Relaxed structures: Fm-3m RbH(100) on F-43m ZnTe(100)

2 cells of RbH(100) on 2 of ZnTe(100), with [010] along [001]; the film is strained by +2.1% and +2.1% in the plane and −0.3% along its normal. The learned potential PET-MAD placed the film on the substrate, for up to three pairs of terminations. DFT then relaxed up to 6 Å on each side of the interface, with the rest of the substrate held and the rest of the film rigid, and the same atoms of each slab alone.

The interface (14 H, 14 Rb, 12 Te and 12 Zn atoms), relaxed in r2SCAN+rVV10:
52
Lattice="4.303 4.303 0 -4.303 4.303 0 0 0 50.4" pbc="T T F"
Zn -0.003 0.005 7.024
Te 0.002 2.439 7.071
Te 0.004 6.177 7.068
Zn -2.15 2.154 8.662
Zn -2.147 6.455 8.661
Te -2.165 4.304 10.198
Te 2.165 4.303 10.198
Zn 0 0 11.723
Zn 0 4.303 11.723
Te 0 2.151 13.244
Te 0 6.455 13.244
Zn -2.151 2.151 14.766
Zn 2.151 2.151 14.766
Te -2.151 4.303 16.287
Te 2.151 4.303 16.287
Zn 0 0 17.808
Zn 0 4.303 17.808
Te 0 2.155 19.323
Te 0.001 6.449 19.323
Zn -2.151 6.449 20.835
Zn 2.152 6.45 20.836
Te -2.327 4.298 22.394
Te 2.329 4.298 22.393
Zn 0.001 4.292 23.408
H 0.003 4.284 25.086
Rb -2.147 6.439 25.414
Rb 2.158 6.436 25.415
H 0.004 8.578 25.926
Rb 0.022 4.277 28.538
H -2.132 6.425 28.516
H 2.172 6.428 28.516
Rb 0.017 8.579 28.615
H 0.029 4.263 31.51
Rb -2.123 6.414 31.51
Rb 2.18 6.414 31.51
H 0.029 8.566 31.51
Rb 0.029 4.263 34.482
H -2.123 6.414 34.482
H 2.18 6.414 34.482
Rb 0.029 8.566 34.482
H 0.029 4.263 37.453
Rb -2.123 6.414 37.453
Rb 2.18 6.414 37.453
H 0.029 8.566 37.453
Rb -4.265 4.271 40.423
Rb 0.038 4.271 40.423
H -2.127 6.415 40.439
H 2.176 6.415 40.439
H 0.022 4.258 43.323
H 0.022 8.561 43.323
Rb -2.124 6.413 43.393
Rb 2.179 6.413 43.393

The strained slab of Fm-3m RbH(100) alone (14 H and 14 Rb atoms), relaxed in r2SCAN+rVV10:
28
Lattice="4.303 4.303 0 -4.303 4.303 0 0 0 32" pbc="T T F"
Rb -2.132 6.413 7.096
Rb 2.172 6.414 7.096
H 0.012 4.261 7.17
H 0.012 8.564 7.168
H -2.131 6.411 10.047
H 2.172 6.411 10.049
Rb 0.027 4.261 10.062
Rb 0.024 8.563 10.065
H 0.04 4.252 13.021
Rb -2.112 6.403 13.021
Rb 2.191 6.403 13.021
H 0.04 8.555 13.021
Rb 0.04 4.252 15.993
H -2.112 6.403 15.993
H 2.191 6.403 15.993
Rb 0.04 8.555 15.993
H 0.04 4.252 18.965
Rb -2.112 6.403 18.965
Rb 2.191 6.403 18.965
H 0.04 8.555 18.965
Rb -4.254 4.26 21.935
Rb 0.049 4.26 21.935
H -2.116 6.404 21.95
H 2.187 6.404 21.95
H 0.033 4.247 24.834
H 0.033 8.55 24.834
Rb -2.113 6.402 24.904
Rb 2.19 6.402 24.904

The interface (14 H, 14 Rb, 12 Te and 12 Zn atoms), relaxed in r2SCAN+rVV10:
52
Lattice="4.303 4.303 0 -4.303 4.303 0 0 0 53.76" pbc="T T F"
Te 0.006 6.438 7.137
Zn -1.569 6.461 9.064
Zn 1.576 6.464 9.069
Te -2.152 4.312 10.46
Te 2.153 4.307 10.458
Zn 0 0.021 11.998
Zn 0.001 4.281 11.996
Te 0 2.151 13.51
Te 0 6.455 13.51
Zn -2.151 2.151 15.031
Zn 2.151 2.151 15.031
Te -2.151 4.303 16.552
Te 2.151 4.303 16.552
Zn 0 0 18.074
Zn 0 4.303 18.074
Te 0 2.151 19.595
Te 0 6.455 19.595
Zn -2.118 6.455 21.133
Zn 2.118 6.455 21.133
Te -2.153 4.304 22.684
Te 2.152 4.304 22.684
Zn -0.001 0.808 23.998
Zn -0.001 3.496 23.994
Te -0.003 2.156 26.199
Rb -2.158 4.309 28.521
Rb 2.144 4.309 28.52
H -0.007 2.156 28.66
H -0.007 6.462 28.722
Rb -0.006 2.163 31.624
H -2.158 4.314 31.563
H 2.146 4.314 31.562
Rb -0.006 6.465 31.593
H -0.004 2.163 34.559
Rb -2.156 4.315 34.559
Rb 2.147 4.315 34.559
H -0.004 6.466 34.559
Rb -0.004 2.163 37.53
H -2.156 4.315 37.53
H 2.147 4.315 37.53
Rb -0.004 6.466 37.53
H -0.004 2.163 40.502
Rb -2.156 4.315 40.502
Rb 2.147 4.315 40.502
H -0.004 6.466 40.502
Rb 0.005 2.172 43.472
H -2.16 4.315 43.487
H 2.143 4.315 43.487
Rb 0.005 6.475 43.472
H -0.011 2.159 46.371
Rb -2.157 4.314 46.441
Rb 2.146 4.314 46.441
H -0.011 6.462 46.371
